Relaxed surfaces of SnGe3B12 (Ima2)

Miller indices refer to the conventional cell with roughly a = 8.5 Å, b = 6.4 Å, c = 13.1 Å. A slab's termination, or an adsorbate's site, needn't be the most stable one. Unless it was free, the lattice is the bulk crystal's, which may come from another functional.

A (001) slab (48 B, 12 Ge and 4 Sn atoms), relaxed in r2SCAN with the first 24 atoms held:
64
Lattice="6.4203 0 0 0 8.498 0 0 0 26.0237" pbc="T T F"
B 4.783 1.207 10.563
B 4.783 3.042 10.563
B 1.637 5.456 10.563
B 1.637 7.291 10.563
Ge 1.583 2.124 11.023
Ge 4.837 6.373 11.023
Ge 4.406 0.25 12.366
Ge 4.406 3.999 12.366
Ge 2.014 4.499 12.366
Ge 2.014 8.248 12.366
Sn 1.564 2.124 13.658
Sn 4.857 6.373 13.658
B 4.77 1.19 14.245
B 4.77 3.059 14.245
B 1.65 5.439 14.245
B 1.65 7.308 14.245
B 6.139 2.124 14.745
B 0.281 6.373 14.745
B 3.415 2.124 14.832
B 3.005 6.373 14.832
B 5.795 0.628 15.636
B 5.795 3.62 15.636
B 0.625 4.877 15.636
B 0.625 7.869 15.636
Sn 1.6 1.199 7.065
Sn 4.82 7.3 7.066
B 4.836 1.077 7.831
B 1.585 7.422 7.83
B 4.833 2.779 7.868
B 1.587 5.72 7.868
B 3.409 2.018 8.191
B 3.011 6.48 8.191
B 6.249 2.016 8.261
B 0.171 6.483 8.261
B 3.809 3.594 9.036
B 2.611 4.904 9.036
B 5.818 3.595 9.081
B 0.602 4.904 9.08
B 3.797 0.619 9.215
B 2.624 7.879 9.215
B 5.825 0.616 9.264
B 0.596 7.883 9.264
B 3.366 2.144 9.994
B 3.054 6.354 9.994
B 6.21 2.144 10.071
B 0.21 6.355 10.072
B 3.812 0.64 15.702
B 3.827 3.622 15.693
B 2.577 4.876 15.702
B 2.596 7.865 15.694
B 6.268 2.114 16.505
B 0.148 6.38 16.507
B 3.409 2.15 16.608
B 2.99 6.357 16.6
B 4.837 1.249 17.073
B 4.878 3.017 17.078
B 1.535 5.458 17.113
B 1.576 7.256 17.074
Ge 1.674 2.368 17.707
Ge 4.725 6.303 17.668
Ge 5.635 4.287 18.518
Ge 5.344 8.393 18.502
Ge 1.342 0.153 18.568
Ge 1.618 4.417 19.053

A (001) slab (48 B, 12 Ge and 4 Sn atoms), relaxed in r2SCAN with the first 24 atoms held:
64
Lattice="6.4203 0 0 0 8.498 0 0 0 26.0237" pbc="T T F"
B 4.783 1.207 10.563
B 4.783 3.042 10.563
B 1.637 5.456 10.563
B 1.637 7.291 10.563
Ge 1.583 2.124 11.023
Ge 4.837 6.373 11.023
Ge 4.406 0.25 12.366
Ge 4.406 3.999 12.366
Ge 2.014 4.499 12.366
Ge 2.014 8.248 12.366
Sn 1.564 2.124 13.658
Sn 4.857 6.373 13.658
B 4.77 1.19 14.245
B 4.77 3.059 14.245
B 1.65 5.439 14.245
B 1.65 7.308 14.245
B 6.139 2.124 14.745
B 0.281 6.373 14.745
B 3.415 2.124 14.832
B 3.005 6.373 14.832
B 5.795 0.628 15.636
B 5.795 3.62 15.636
B 0.625 4.877 15.636
B 0.625 7.869 15.636
Sn 1.6 1.198 7.067
Sn 4.821 7.3 7.067
B 4.835 1.078 7.83
B 1.585 7.42 7.83
B 4.833 2.78 7.868
B 1.587 5.718 7.867
B 3.41 2.019 8.191
B 3.01 6.479 8.191
B 6.248 2.017 8.26
B 0.172 6.481 8.26
B 3.809 3.594 9.037
B 2.611 4.904 9.037
B 5.817 3.595 9.08
B 0.603 4.903 9.08
B 3.797 0.619 9.215
B 2.623 7.879 9.215
B 5.824 0.615 9.264
B 0.596 7.883 9.264
B 3.366 2.144 9.994
B 3.054 6.354 9.994
B 6.21 2.143 10.07
B 0.21 6.354 10.07
B 3.811 0.642 15.704
B 3.829 3.623 15.691
B 2.58 4.878 15.704
B 2.595 7.866 15.694
B 6.271 2.112 16.508
B 0.15 6.378 16.504
B 3.409 2.155 16.605
B 2.991 6.361 16.603
B 4.833 1.25 17.079
B 4.876 3.021 17.077
B 1.532 5.459 17.116
B 1.572 7.254 17.071
Ge 1.68 2.383 17.708
Ge 4.732 6.326 17.665
Ge 1.235 0.188 18.499
Ge 5.619 4.3 18.514
Ge 5.241 8.426 18.585
Ge 1.604 4.424 19.06

A (110) slab (48 B, 12 Ge and 4 Sn atoms), relaxed in r2SCAN:
64
Lattice="8.4165 0 0 -1.6776 8.2476 0 0 0 24.5604" pbc="T T F"
Ge 6.666 5.972 7.426
Sn 2.289 7.853 7.432
B -1.561 7.981 8.249
B 3.463 4.301 8.351
Ge 5.413 1.375 8.535
B 5.014 4.981 8.493
B 1.826 0.319 8.601
B 0.481 1.352 8.562
B 3.51 5.995 8.591
Ge 0.175 5.262 8.807
B 7.366 0.817 9.098
B 4.603 3.245 9.061
B 2.188 4.979 9.211
B -0.53 7.129 9.398
B 2.759 3.222 9.563
B 1.705 1.798 9.697
B 6.023 7.378 9.762
B 4.871 6.102 9.87
B -0.073 1.971 10.108
B 5.42 4.394 10.179
Ge 7.429 3.867 10.338
B 3.138 6.12 10.323
B 2.055 0.138 10.363
B 7.691 0.522 10.81
B 4.061 3.439 10.766
B 2.648 4.5 10.836
B -1.105 7.576 10.97
Ge 2.12 7.695 11.194
B 0.844 1.007 11.398
B 4.224 5.1 11.382
Ge 4.079 1.973 12.158
Sn 0.948 4.376 12.235
Sn 6.159 0.452 12.326
Ge -0.957 6.111 12.402
B 1.023 1.226 13.162
B 4.424 5.346 13.178
Ge 1.462 6.89 13.366
B 2.613 1.827 13.59
B 4.698 7.009 13.724
B 1.185 2.861 13.75
B 6.019 5.836 13.795
B 2.116 0.212 14.197
Ge 6.272 2.451 14.223
B 3.209 6.206 14.237
B 5.355 4.314 14.382
B -0.104 1.932 14.453
B 3.572 4.511 14.69
B 2.551 3.128 14.798
B 0.42 0.225 14.863
B 5.973 7.156 14.998
B 3.166 1.352 15.162
B 4.138 7.364 15.35
B 0.831 3.12 15.463
B 6.318 5.344 15.499
Ge 5.136 1.033 15.754
B 1.893 0.401 15.959
B 0.612 1.513 15.998
Ge -0.104 4.923 16.025
B 3.405 5.866 15.969
B 4.699 4.595 16.068
B 5.056 6.25 16.209
B 2.126 2.192 16.312
Ge 4.057 2.779 17.135
Sn 1.341 6.693 17.129

A (011) slab (96 B, 24 Ge and 8 Sn atoms), relaxed in r2SCAN with the first 46 atoms held:
128
Lattice="8.4165 0 0 -0.1637 14.6711 0 0 0 25.7992" pbc="T T F"
B 0.117 1.467 11.285
B 7.607 3.051 11.285
B 4.243 8.802 11.285
B 3.317 10.386 11.285
Ge 5.59 5.73 11.536
Ge 1.3 13.066 11.536
B 1.87 1.822 11.587
B 1.942 3.597 11.576
B 0.36 4.405 11.587
B 5.997 9.158 11.587
B 6.068 10.932 11.576
B 4.487 11.74 11.587
Ge 5.584 2.976 11.743
Ge 3.187 7.076 11.743
Ge 1.294 10.312 11.743
Ge 7.313 14.412 11.743
B 4.243 0.02 11.943
B -0.047 7.356 11.943
B 0.569 2.794 12.341
B 4.695 10.129 12.341
B 2.977 1.013 12.696
Sn 3.557 4.542 12.718
B 0.197 5.766 12.696
B 7.009 6.56 12.738
B 7.104 8.348 12.696
Sn 7.684 11.877 12.718
B 4.324 13.102 12.696
B 2.719 13.896 12.738
B 4.743 1.395 12.9
B 1.396 7.117 12.9
B 0.453 8.731 12.9
B 5.522 14.453 12.9
B 2.585 0.113 14.222
B 7.638 5.865 14.222
B 6.711 7.449 14.222
B 3.348 13.201 14.222
B 5.35 0.668 14.349
B 1.06 8.003 14.349
B 3.773 1.479 14.434
Ge 0.526 2.769 14.377
B 0.994 6.231 14.434
B 7.9 8.814 14.434
Ge 4.653 10.104 14.377
B 5.12 13.567 14.434
B 3.419 4.461 14.853
B 7.546 11.796 14.853
B 5.829 5.872 7.841
B 1.539 13.207 7.841
Ge 6.598 1.397 8.231
Ge 2.308 8.733 8.231
B 5.221 4.502 8.637
B 4.338 6.013 8.638
B 0.931 11.837 8.637
B 0.048 13.349 8.638
B 7.027 6.571 8.727
B 2.737 13.907 8.727
B 6.919 4.879 8.86
B 5.498 7.306 8.86
B 2.629 12.214 8.86
B 1.208 14.642 8.86
B 0.926 3.003 9.285
B 5.053 10.339 9.285
Ge 4.446 2.863 9.568
Ge 2.529 6.139 9.567
Ge 0.156 10.199 9.568
Ge 6.655 13.474 9.567
Sn 4.553 0.202 9.688
B 7.943 2.184 9.741
B 5.728 5.812 9.656
Sn 0.263 7.538 9.688
B 3.653 9.52 9.741
B 1.438 13.147 9.656
B 1.174 1.409 9.792
B 8.074 4 9.792
B 5.3 8.745 9.792
B 3.784 11.335 9.792
B 2.391 2.772 10.084
B 1.444 4.394 10.082
B 6.518 10.107 10.084
B 5.57 11.729 10.082
B 8.17 7.23 15.231
B 3.88 14.565 15.231
Ge 0.916 0.214 15.431
Ge 6.842 4.313 15.394
Ge 5.042 7.55 15.431
Ge 2.552 11.648 15.394
B 3.594 2.856 15.54
B 1.998 3.63 15.49
B 2.079 5.404 15.467
B 7.72 10.192 15.54
B 6.124 10.966 15.49
B 6.205 12.739 15.467
Sn 6.967 1.474 15.586
Sn 2.677 8.809 15.586
B 3.851 5.828 15.798
B 7.978 13.164 15.798
B 4.78 4.254 15.883
B 0.49 11.59 15.883
B 2.489 2.906 17.028
B 1.532 4.468 16.966
B 6.615 10.241 17.028
B 5.659 11.804 16.966
B 2.657 5.895 17.118
B 6.784 13.231 17.118
B 4.229 3.354 17.308
B -0.061 10.69 17.308
B 4.321 5.185 17.387
Ge 7.899 7.13 17.357
B 0.031 12.521 17.387
Ge 3.609 14.465 17.357
Ge 1.617 1.088 17.635
Ge 7.982 4.658 17.559
Ge 5.744 8.423 17.635
Ge 3.692 11.993 17.559
B 6.516 0.058 17.692
B 2.226 7.394 17.692
B 2.959 4.343 17.82
B 7.085 11.679 17.82
B 6.669 1.652 17.93
B 2.379 8.988 17.93
B 5.225 0.947 18.302
B 0.934 8.283 18.302
B 5.305 2.583 18.365
B 6.777 3.27 18.385
B 1.015 9.918 18.365
B 2.487 10.606 18.385
Sn 5.593 6.2 19.139
Sn 1.302 13.536 19.139

A (101) slab (48 B, 12 Ge and 4 Sn atoms), relaxed in r2SCAN with the first 27 atoms held:
64
Lattice="6.4203 0 0 3.2101 7.7803 0 0 0 28.3776" pbc="T T F"
B 6.216 0.464 11.341
Ge 8.435 5.155 11.564
B 4.783 2.849 11.8
B 8.071 7.242 11.803
Ge 4.406 4.882 11.984
B 3.388 1.867 12.255
B 6.199 1.942 12.305
Ge 1.583 2.733 12.82
B 3.835 0.32 13.033
B 5.802 0.37 13.065
B 4.783 1.847 13.337
B 4.77 5.942 13.797
B 5.795 7.414 14.086
B 3.829 7.464 14.119
Sn 7.984 4.94 14.259
B 3.415 5.924 14.9
B 6.139 5.851 14.852
Ge 4.406 2.835 15.123
B 1.637 0.528 15.36
B 4.77 4.922 15.362
Ge 2.014 2.561 15.543
B 6.242 7.326 15.815
B 3.432 7.402 15.864
Ge 4.837 0.413 16.379
B 3.829 5.83 16.625
B 5.795 5.78 16.592
B 4.848 7.307 16.897
Sn 4.727 1.863 7.207
B 2.695 2.845 7.71
B 6.806 2.853 7.763
Ge 4.364 7.465 7.966
B 1.554 1.75 8.321
B 8.024 5.084 8.288
Ge 8.34 7.211 8.279
B 2.995 4.207 8.694
B 6.637 4.253 8.725
Ge 4.82 5.152 8.924
B 2.611 2.651 9.482
B 6.994 2.698 9.523
B 8.034 4.135 9.821
B 4.858 0.44 10.237
B 3.849 1.945 10.521
B 5.774 1.994 10.553
Sn 4.834 7.202 10.672
B 3.471 0.377 11.289
B 1.636 3.62 17.37
B 2.595 5.139 17.693
B 7.022 5.09 17.659
Sn 4.838 2.571 17.828
B 6.673 3.519 18.417
B 3 3.58 18.46
Ge 1.93 0.489 18.738
B 1.626 2.565 18.883
B 7.973 5.955 18.968
Ge 4.311 0.209 19.191
B 6.554 4.988 19.408
B 2.986 5.049 19.459
Ge 4.759 6.066 19.661
B 7.104 3.423 20.165
B 2.516 3.459 20.187
B 7.977 4.906 20.354
B 3.678 2.449 20.831
B 5.976 2.381 20.784
B 4.807 1.397 20.855
